Relaxed structures from a DFT study of interstitial Li at the threading mixed (a+c) dislocation in GaN (P63mc)

They can include metastable forms and reference structures, such as a clean host or a free molecule. Learned potentials proposed many of the starting structures, and made any amorphous part.

The defect in the dipole's cell (Ga336LiN336, charge +1), relaxed in r2SCAN:
673
Lattice="19.2073 -19.3712 2.4399 18.9034 19.3712 -3.2153 0 0 10.3674" pbc="T T T"
N 21.717 9.212 -1.772
N 16.967 11.993 -1.841
N 23.349 11.992 -1.788
N 15.608 14.827 -1.768
N 20.187 11.978 -1.744
Ga 13.667 10.18 -1.553
N 18.805 14.754 -1.637
N 21.96 14.757 -1.624
Ga 28.036 7.456 -1.511
Ga 26.452 10.166 -1.373
N 20.663 17.537 -1.41
N 17.501 17.578 -1.4
Ga 16.9 10.11 -1.264
Ga 15.351 12.93 -1.284
Ga 24.913 7.424 -1.203
Ga 23.306 10.156 -1.176
Ga 24.949 12.917 -1.181
Ga 26.617 4.715 -1.131
Ga 18.549 7.347 -1.138
Ga 21.759 7.385 -1.085
Ga 20.125 10.125 -1.14
Ga 18.6 12.885 -1.105
Ga 21.794 12.903 -1.078
Ga 17.303 15.703 -0.951
Ga 20.332 4.612 -0.917
Ga 23.506 4.648 -0.943
Ga 20.422 15.673 -0.915
Ga 28.608 2.071 -0.781
Ga 25.45 1.92 -0.703
Ga 19.135 18.463 -0.683
Ga 35.341 0.974 -0.607
Ga 32.173 1.238 -0.599
Ga 19.134 1.826 -0.632
Ga 22.293 1.868 -0.643
Ga 30.314 -0.609 -0.503
Ga 27.309 -0.794 -0.381
N 32.6 4.815 -0.382
Ga 24.184 -0.884 -0.348
N 7.084 4.644 -0.28
Ga 12.851 0.543 -0.13
Ga 34.173 3.78 -0.106
N 10.357 4.581 -0.113
N 8.863 7.401 -0.067
Ga 29.181 -3.549 0.044
Ga 9.889 0.846 0.031
Ga 6.743 0.917 0.044
Ga 3.582 0.924 0.062
N 10.526 10.219 0.094
N 12.12 7.33 0.219
Ga 16.779 -3.797 0.306
Ga 5.45 3.7 0.267
Ga 8.659 3.669 0.332
N 29.535 4.829 0.256
N 13.72 4.413 0.402
N 27.971 7.483 0.429
N 13.734 10.167 0.423
Ga 7.21 6.472 0.451
Ga 11.93 3.579 0.557
Ga 10.428 6.417 0.638
N 15.332 7.282 0.593
N 26.404 10.189 0.571
Ga 31.209 -6.22 0.687
N 12.201 -4.77 0.719
Ga 31.195 4.19 0.665
N 24.891 7.419 0.743
N 16.926 10.117 0.703
N 15.402 12.969 0.689
Ga 15.392 -6.584 0.824
N 26.591 4.694 0.811
N 18.569 7.329 0.825
N 20.122 10.133 0.817
N 23.282 10.167 0.774
N 24.9 12.951 0.767
N 10.643 -7.435 0.879
N 17.128 4.506 0.923
Ga 29.597 6.635 0.88
N 21.761 7.374 0.869
Ga 12.078 9.205 0.866
N 18.593 12.917 0.855
N 21.763 12.929 0.876
N 20.362 4.581 1.043
N 23.521 4.624 1.008
Ga 13.673 6.289 1.019
N 17.209 15.732 1.004
N 20.364 15.709 1.04
N 33.555 -1.592 1.06
Ga 28.016 9.286 1.059
Ga 13.738 12.001 1.093
N 7.555 -7.386 1.235
Ga 13.842 -4.058 1.178
N 28.713 2.017 1.179
Ga 15.288 9.16 1.198
Ga 12.275 -6.58 1.328
N 9.232 -4.664 1.265
N 30.447 -0.987 1.335
N 16.01 1.64 1.345
N 19.166 1.782 1.327
N 22.332 1.836 1.314
N 25.505 1.887 1.256
Ga 26.499 6.538 1.312
Ga 24.882 9.251 1.341
N 19.076 18.499 1.27
Li 30.972 -2.938 1.397
N 35.376 1.054 1.355
N 32.213 1.344 1.357
Ga 28.185 3.846 1.397
Ga 16.955 6.396 1.405
Ga 18.522 9.191 1.413
Ga 16.966 11.961 1.375
Ga 23.353 11.99 1.447
Ga 10.691 -9.235 1.495
N 6.178 -4.607 1.499
Ga 33.615 -3.395 1.502
Ga 20.192 6.447 1.548
Ga 23.371 6.48 1.518
Ga 21.725 9.222 1.459
Ga 20.18 11.969 1.484
Ga 15.605 14.758 1.514
N 11.206 -1.982 1.559
N 21.065 -0.962 1.645
N 24.219 -0.917 1.606
N 27.339 -0.806 1.57
Ga 15.604 3.511 1.583
Ga 18.773 14.736 1.603
Ga 21.939 14.744 1.61
N 8.07 -1.846 1.684
N 14.76 -1.362 1.696
N 17.893 -1.055 1.711
Ga 18.809 3.652 1.739
Ga 25.13 3.738 1.677
Ga 9.168 -6.501 1.777
Ga 10.835 -3.819 1.846
N 4.916 -1.829 1.768
Ga 35.223 -0.804 1.795
N 12.833 0.574 1.799
Ga 21.994 3.698 1.762
N 34.136 3.859 1.831
Ga 17.481 17.546 1.833
Ga 20.638 17.517 1.821
N 22.986 -3.709 1.916
N 26.149 -3.668 1.932
Ga 32.106 -0.517 1.945
N 19.849 -3.748 2.002
N 29.221 -3.502 1.972
N 3.608 0.947 2.017
N 6.768 0.945 1.998
N 9.904 0.888 1.982
Ga 23.97 0.955 2.029
Ga 27.172 1.061 1.978
N 23.072 -14.725 2.127
N 24.795 -6.464 2.142
Ga 7.781 -3.704 2.136
Ga 17.667 0.831 2.095
Ga 20.802 0.912 2.065
Ga 30.475 1.87 2.137
N 19.902 -14.723 2.199
N 24.825 -11.972 2.247
N 23.26 -9.231 2.247
N 21.607 -6.49 2.17
N 16.758 -3.881 2.242
Ga 14.654 0.58 2.243
Ga 33.863 2.01 2.153
N 5.474 3.724 2.224
N 21.627 -11.984 2.267
N 20.086 -9.25 2.35
N 26.477 -9.206 2.304
N 28.034 -6.411 2.288
Ga 4.66 -3.689 2.263
Ga 25.851 -1.784 2.333
Ga 28.95 -1.658 2.306
N 8.691 3.705 2.294
N 16.783 -14.662 2.396
N 18.472 -11.971 2.431
N 18.464 -6.538 2.359
Ga 19.541 -1.882 2.424
Ga 22.695 -1.837 2.36
Ga 12.881 -1.397 2.401
Ga 9.716 -0.997 2.384
N 7.233 6.492 2.41
Ga 19.621 -18.447 2.545
Ga 16.385 -2.034 2.523
Ga 3.378 -0.917 2.503
Ga 6.539 -0.925 2.456
N 11.966 3.604 2.516
N 31.044 3.784 2.484
N 16.935 -9.253 2.611
Ga 24.611 -4.587 2.631
N 10.465 6.436 2.605
Ga 21.482 -15.681 2.733
N 15.344 -11.925 2.748
N 31.385 -6.295 2.704
Ga 21.46 -4.625 2.669
Ga 27.84 -4.504 2.725
Ga 11.569 1.706 2.713
Ga 8.395 1.824 2.727
Ga 2.065 1.854 2.748
Ga 5.227 1.856 2.718
Ga 23.22 -7.376 2.823
N 15.334 -6.558 2.763
Ga 18.372 -4.684 2.844
N 29.542 6.547 2.819
N 12.121 9.202 2.839
Ga 18.343 -15.674 2.85
Ga 20.062 -12.918 2.943
Ga 23.222 -12.908 2.852
Ga 21.689 -10.155 2.93
Ga 24.865 -10.13 2.9
Ga 20.076 -7.412 2.937
Ga 26.42 -7.336 2.872
Ga 7.105 4.618 2.942
Ga 32.683 4.678 2.88
Ga 28.079 -10.108 3.026
N 13.786 -9.236 3.006
N 13.722 -3.774 2.996
N 13.736 6.302 2.997
N 27.969 9.247 2.999
Ga 18.548 -10.163 3.113
Ga 29.669 -7.259 3.122
Ga 10.364 4.536 3.1
Ga 8.849 7.382 3.149
N 13.74 12.053 3.063
Ga 16.94 -12.884 3.18
N 12.206 -11.888 3.199
Ga 16.962 -7.437 3.225
N 15.316 9.169 3.17
N 12.212 -6.524 3.268
Ga 15.311 -4.718 3.319
N 33.267 -3.517 3.344
N 28.099 3.74 3.343
N 26.449 6.486 3.256
N 24.855 9.231 3.288
Ga 10.484 10.19 3.302
N 16.974 11.989 3.341
Ga 15.415 -10.132 3.443
N 10.635 -9.202 3.436
N 16.981 6.38 3.371
Ga 12.08 7.299 3.43
N 18.533 9.192 3.373
N 21.717 9.213 3.412
N 20.186 11.981 3.441
N 23.348 11.993 3.396
N 15.538 3.523 3.52
Ga 29.669 4.774 3.528
N 20.183 6.425 3.505
N 23.34 6.447 3.468
N 15.536 14.829 3.452
Ga 13.845 -12.769 3.595
Ga 31.717 -4.639 3.591
N 25.07 3.68 3.624
Ga 13.757 4.419 3.639
Ga 13.685 10.148 3.648
N 18.765 14.764 3.56
N 21.946 14.761 3.563
Ga 13.838 -7.439 3.664
N 9.106 -6.459 3.72
N 35.155 -0.802 3.743
N 18.767 3.622 3.697
N 21.946 3.655 3.716
Ga 28.034 7.458 3.676
N 10.737 -3.734 3.781
Ga 15.299 7.284 3.807
Ga 26.451 10.167 3.812
N 20.652 17.537 3.775
N 17.479 17.571 3.785
Ga 12.265 -10.095 3.865
N 32.114 -0.564 3.867
N 27.093 0.979 3.937
Ga 16.905 10.107 3.924
Ga 15.363 12.922 3.913
Ga 12.35 -4.723 3.966
N 17.619 0.79 4.045
N 20.749 0.862 4.019
N 23.906 0.898 3.985
N 30.318 1.378 3.985
Ga 18.552 7.345 4.047
Ga 24.912 7.424 3.982
Ga 20.125 10.127 4.045
Ga 23.306 10.157 4.008
Ga 24.948 12.918 4.003
Ga 10.71 -7.411 4.124
N 7.71 -3.654 4.081
N 33.852 2.087 4.102
Ga 17.083 4.554 4.138
Ga 26.614 4.716 4.057
Ga 21.76 7.385 4.099
Ga 18.597 12.89 4.081
Ga 21.792 12.905 4.107
N 4.6 -3.647 4.214
N 14.617 0.552 4.176
Ga 23.507 4.647 4.242
Ga 17.208 15.699 4.238
N 22.653 -1.89 4.314
N 25.823 -1.843 4.291
N 28.98 -1.754 4.273
Ga 33.523 -1.676 4.315
N 12.826 -1.322 4.336
N 9.654 -0.945 4.343
Ga 20.334 4.611 4.267
Ga 20.396 15.674 4.271
N 19.494 -1.938 4.379
N 6.477 -0.878 4.411
Ga 28.586 2.08 4.405
N 19.646 -18.414 4.502
Ga 7.581 -7.382 4.477
Ga 9.262 -4.687 4.51
N 16.383 -2.113 4.473
N 3.319 -0.876 4.456
Ga 22.298 1.865 4.54
Ga 25.455 1.911 4.48
Ga 19.114 18.456 4.501
N 21.422 -4.667 4.62
N 24.614 -4.624 4.59
Ga 35.366 0.992 4.595
Ga 32.231 1.252 4.633
Ga 15.986 1.714 4.569
Ga 19.138 1.823 4.552
N 21.497 -15.657 4.686
Ga 6.17 -4.62 4.737
N 27.903 -4.554 4.707
Ga 30.32 -0.519 4.674
N 11.505 1.791 4.671
N 2.012 1.891 4.7
N 5.18 1.895 4.672
N 8.353 1.872 4.683
N 18.345 -15.635 4.8
N 23.229 -12.891 4.805
N 23.204 -7.391 4.778
N 26.434 -7.348 4.835
N 18.299 -4.743 4.788
Ga 11.154 -2.068 4.793
Ga 24.206 -0.89 4.835
Ga 27.346 -0.812 4.817
N 32.556 4.765 4.809
N 20.051 -12.901 4.892
N 21.674 -10.153 4.88
N 24.872 -10.124 4.857
N 20.032 -7.434 4.884
Ga 8.039 -1.879 4.912
Ga 14.733 -1.281 4.935
Ga 17.876 -0.995 4.934
Ga 21.046 -0.926 4.872
N 7.084 4.643 4.903
N 28.107 -10.11 4.991
Ga 4.89 -1.85 4.998
N 16.902 -12.866 5.122
N 18.508 -10.166 5.057
N 29.724 -7.286 5.094
Ga 22.986 -3.678 5.144
Ga 12.853 0.543 5.053
Ga 34.172 3.787 5.087
N 10.358 4.58 5.071
N 8.86 7.395 5.115
N 16.891 -7.474 5.168
Ga 19.845 -3.71 5.236
Ga 26.184 -3.632 5.151
Ga 9.89 0.846 5.215
Ga 3.586 0.925 5.247
Ga 6.745 0.917 5.228
Ga 18.12 -17.49 5.267
N 15.193 -4.812 5.256
N 10.517 10.202 5.273
Ga 19.96 -14.75 5.435
Ga 23.112 -14.748 5.357
N 15.35 -10.166 5.384
Ga 21.61 -6.463 5.402
Ga 24.785 -6.434 5.368
N 31.387 -4.418 5.415
Ga 29.469 -3.56 5.356
N 12.12 7.329 5.404
N 13.752 -12.858 5.535
Ga 21.658 -11.989 5.501
Ga 24.836 -11.977 5.473
Ga 23.267 -9.217 5.477
Ga 26.464 -9.195 5.526
Ga 28.011 -6.389 5.5
Ga 16.783 -3.797 5.489
Ga 5.451 3.699 5.45
Ga 8.66 3.669 5.515
N 29.552 4.798 5.459
Ga 16.859 -14.706 5.636
Ga 20.112 -9.24 5.586
N 13.761 -7.48 5.603
Ga 18.486 -6.511 5.6
N 13.723 4.412 5.588
Ga 7.209 6.47 5.634
N 27.978 7.472 5.614
N 13.725 10.182 5.619
Ga 18.522 -11.987 5.671
Ga 11.931 3.579 5.741
N 12.201 -10.136 5.804
Ga 10.428 6.416 5.822
N 15.331 7.287 5.779
N 26.406 10.186 5.755
Ga 16.978 -9.268 5.855
N 12.201 -4.77 5.903
Ga 31.181 4.072 5.915
N 24.893 7.417 5.927
N 16.924 10.121 5.888
N 15.385 12.959 5.876
Ga 15.396 -11.975 5.995
Ga 15.393 -6.585 6.008
Ga 31.279 -6.353 5.957
N 26.595 4.687 5.998
N 18.568 7.33 6.009
N 20.121 10.133 6.001
N 23.283 10.167 5.958
N 18.585 12.914 6.04
N 24.9 12.949 5.951
N 10.643 -7.435 6.063
N 17.128 4.507 6.108
Ga 29.603 6.612 6.068
N 21.762 7.374 6.053
Ga 12.076 9.206 6.051
N 21.76 12.929 6.06
N 33.512 -1.669 6.249
N 20.361 4.581 6.227
N 23.521 4.623 6.192
Ga 13.673 6.291 6.203
Ga 28.018 9.278 6.242
N 17.16 15.724 6.191
N 20.348 15.707 6.224
Ga 13.841 -9.266 6.251
N 28.649 2.001 6.347
Ga 13.69 12.054 6.281
Ga 12.27 -11.925 6.444
N 7.555 -7.386 6.419
N 9.231 -4.664 6.449
Ga 13.843 -4.058 6.362
N 25.491 1.876 6.439
Ga 15.279 9.173 6.382
Ga 12.275 -6.58 6.513
Ga 33.178 -3.551 6.51
N 16.009 1.641 6.529
N 19.164 1.782 6.511
N 22.328 1.834 6.497
Ga 26.5 6.533 6.496
Ga 24.882 9.249 6.525
N 19.062 18.494 6.453
N 30.301 -0.548 6.602
N 35.365 1.028 6.551
N 32.244 1.322 6.554
Ga 28.186 3.829 6.597
Ga 16.953 6.399 6.589
Ga 18.518 9.194 6.596
Ga 21.724 9.222 6.643
Ga 16.95 11.971 6.559
Ga 23.352 11.99 6.63
Ga 15.472 14.79 6.613
Ga 10.691 -9.235 6.68
N 6.173 -4.606 6.684
N 11.205 -1.982 6.743
Ga 20.192 6.448 6.732
Ga 23.371 6.479 6.701
Ga 20.174 11.97 6.667
N 21.067 -0.963 6.828
N 24.224 -0.923 6.789
N 27.346 -0.844 6.759
Ga 15.6 3.513 6.764
Ga 18.739 14.738 6.769
Ga 21.929 14.745 6.79
N 8.068 -1.846 6.868
N 14.76 -1.362 6.88
N 17.894 -1.055 6.895
Ga 18.807 3.653 6.922
Ga 21.993 3.697 6.946
Ga 25.129 3.733 6.86
Ga 9.168 -6.501 6.962
Ga 10.835 -3.819 7.029
N 4.912 -1.829 6.952
Ga 35.172 -0.853 6.979
N 12.833 0.574 6.982
N 34.143 3.86 7.018
Ga 17.458 17.536 7.002
Ga 20.628 17.515 7
N 23.003 -3.71 7.098
N 26.193 -3.672 7.106
Ga 32.114 -0.601 7.096
N 18.064 -17.452 7.22
N 19.855 -3.749 7.186
N 3.605 0.946 7.201
N 6.767 0.944 7.182
N 9.903 0.888 7.166
Ga 20.799 0.911 7.249
Ga 23.959 0.951 7.213
Ga 27.141 1.036 7.164
Ga 30.345 1.434 7.217
N 23.073 -14.725 7.31
N 24.8 -6.465 7.325
Ga 7.778 -3.704 7.32
N 29.455 -3.572 7.299
Ga 17.665 0.832 7.279
Ga 33.852 2.011 7.349
N 19.904 -14.72 7.383
N 24.825 -11.973 7.43
N 23.26 -9.23 7.43
N 21.609 -6.49 7.353
N 16.76 -3.881 7.425
Ga 4.652 -3.688 7.448
Ga 14.654 0.58 7.427
N 5.474 3.722 7.408
N 21.627 -11.982 7.451
N 20.085 -9.25 7.533
N 26.477 -9.208 7.486
N 18.463 -6.54 7.543
N 28.041 -6.426 7.459
Ga 22.695 -1.84 7.542
Ga 25.852 -1.792 7.523
Ga 29.005 -1.671 7.474
N 8.691 3.704 7.478
N 16.781 -14.659 7.579
N 18.47 -11.971 7.615
Ga 19.542 -1.883 7.607
Ga 12.88 -1.396 7.584
Ga 9.714 -0.998 7.568
Ga 6.536 -0.925 7.64
N 7.231 6.488 7.594
Ga 19.632 -18.443 7.733
Ga 16.385 -2.034 7.707
Ga 3.371 -0.919 7.688
N 11.966 3.604 7.7
N 31.07 3.762 7.732
N 16.93 -9.259 7.796
Ga 24.627 -4.589 7.81
N 10.465 6.437 7.788
Ga 21.484 -15.679 7.917
N 15.328 -11.942 7.935
N 15.334 -6.56 7.946
N 31.334 -6.325 7.898
Ga 21.468 -4.625 7.85
Ga 27.849 -4.52 7.878
Ga 11.569 1.706 7.897
Ga 8.394 1.823 7.911
Ga 2.06 1.851 7.932
Ga 5.225 1.855 7.902
Ga 18.345 -15.668 8.037
Ga 23.221 -12.907 8.035
Ga 23.221 -7.375 8.007
Ga 18.375 -4.685 8.027
N 29.542 6.547 8.003
N 12.112 9.209 8.024
Ga 20.062 -12.916 8.127
Ga 21.689 -10.154 8.113
Ga 24.864 -10.13 8.083
Ga 20.077 -7.412 8.121
Ga 26.421 -7.337 8.056
Ga 7.104 4.616 8.126
Ga 32.677 4.697 8.052
Ga 28.075 -10.117 8.21
N 13.782 -9.24 8.19
N 13.723 -3.775 8.179
N 13.733 6.306 8.18
N 27.969 9.246 8.182
Ga 18.546 -10.163 8.296
Ga 29.654 -7.285 8.318
Ga 10.363 4.537 8.284
Ga 8.847 7.38 8.333
N 13.696 12.11 8.253
Ga 16.937 -12.883 8.365
N 12.199 -11.896 8.382
Ga 16.961 -7.44 8.409
N 26.449 6.486 8.44
N 15.303 9.185 8.353
N 12.212 -6.525 8.451
Ga 15.312 -4.72 8.503
Ga 31.28 -4.438 8.509
N 33.114 -3.566 8.457
N 28.099 3.732 8.536
N 24.855 9.23 8.471
Ga 10.473 10.196 8.487
Ga 15.408 -10.143 8.626
N 10.635 -9.206 8.621
N 16.976 6.385 8.554
Ga 12.078 7.305 8.612
N 18.53 9.194 8.557
N 15.536 3.526 8.702
Ga 29.684 4.755 8.682
N 20.181 6.427 8.689
N 23.339 6.448 8.651
Ga 13.824 -12.804 8.776
Ga 13.837 -7.443 8.848
N 25.067 3.683 8.806
Ga 13.755 4.422 8.821
N 9.106 -6.461 8.904
N 35.121 -0.828 8.926
N 18.764 3.624 8.88
N 21.944 3.657 8.899
N 10.737 -3.735 8.964
N 32.097 -0.601 9.021
Ga 15.293 7.294 8.987
Ga 12.264 -10.104 9.05
Ga 12.35 -4.724 9.149
N 27.082 0.992 9.125
N 17.616 0.792 9.228
N 20.745 0.864 9.202
N 23.899 0.903 9.17
N 30.284 1.297 9.155
Ga 10.709 -7.413 9.308
N 7.708 -3.655 9.265
N 33.825 2.077 9.299
Ga 17.08 4.557 9.32
N 4.595 -3.648 9.398
N 28.886 -1.751 9.404
Ga 33.472 -1.758 9.442
N 14.615 0.553 9.36
N 22.635 -1.89 9.496
N 25.786 -1.843 9.478
N 12.824 -1.321 9.519
N 9.653 -0.945 9.527
N 19.486 -1.938 9.561
N 3.314 -0.878 9.64
N 6.475 -0.879 9.595
N 19.642 -18.419 9.687
Ga 7.582 -7.384 9.66
Ga 9.261 -4.688 9.693
N 16.38 -2.113 9.656
N 21.401 -4.67 9.8
N 24.557 -4.633 9.765
N 27.717 -4.608 9.823
Ga 15.984 1.717 9.752
N 21.497 -15.66 9.87
Ga 6.167 -4.621 9.919
N 11.504 1.791 9.854
N 2.005 1.889 9.884
N 5.177 1.894 9.856
N 8.352 1.872 9.866
N 18.344 -15.643 9.985
N 23.227 -12.894 9.989
N 24.865 -10.132 10.04
N 23.191 -7.398 9.961
N 26.407 -7.366 10.019
N 18.291 -4.744 9.971
Ga 11.153 -2.068 9.977
N 20.051 -12.904 10.076
N 21.67 -10.157 10.063
N 20.027 -7.436 10.067
Ga 8.038 -1.879 10.095
Ga 14.73 -1.28 10.118
Ga 17.871 -0.993 10.118
Ga 21.036 -0.923 10.056
N 18.508 -10.166 10.24
N 28.099 -10.117 10.176
Ga 4.886 -1.85 10.181
N 16.906 -12.865 10.306
N 29.677 -7.3 10.288
Ga 22.956 -3.678 10.328
Ga 26.1 -3.638 10.342
N 16.89 -7.473 10.351
N 15.191 -4.812 10.439
N 30.99 -4.399 10.369
Ga 19.834 -3.709 10.42
Ga 18.108 -17.503 10.451
Ga 23.11 -14.751 10.54
Ga 19.958 -14.754 10.618
N 15.353 -10.159 10.566
Ga 21.603 -6.464 10.585
Ga 24.768 -6.439 10.551
N 13.762 -12.839 10.713
Ga 21.657 -11.993 10.684
Ga 24.833 -11.982 10.656
Ga 23.262 -9.221 10.661
Ga 26.456 -9.204 10.709
Ga 27.971 -6.396 10.686
Ga 16.861 -14.706 10.821
Ga 20.111 -9.241 10.77
N 13.761 -7.479 10.787
Ga 18.483 -6.51 10.784
Ga 18.524 -11.987 10.854
N 12.201 -10.135 10.989
Ga 16.98 -9.265 11.037
Ga 15.401 -11.967 11.173
Ga 13.842 -9.266 11.433
Ga 12.271 -11.927 11.624
N 18.049 -17.46 12.403
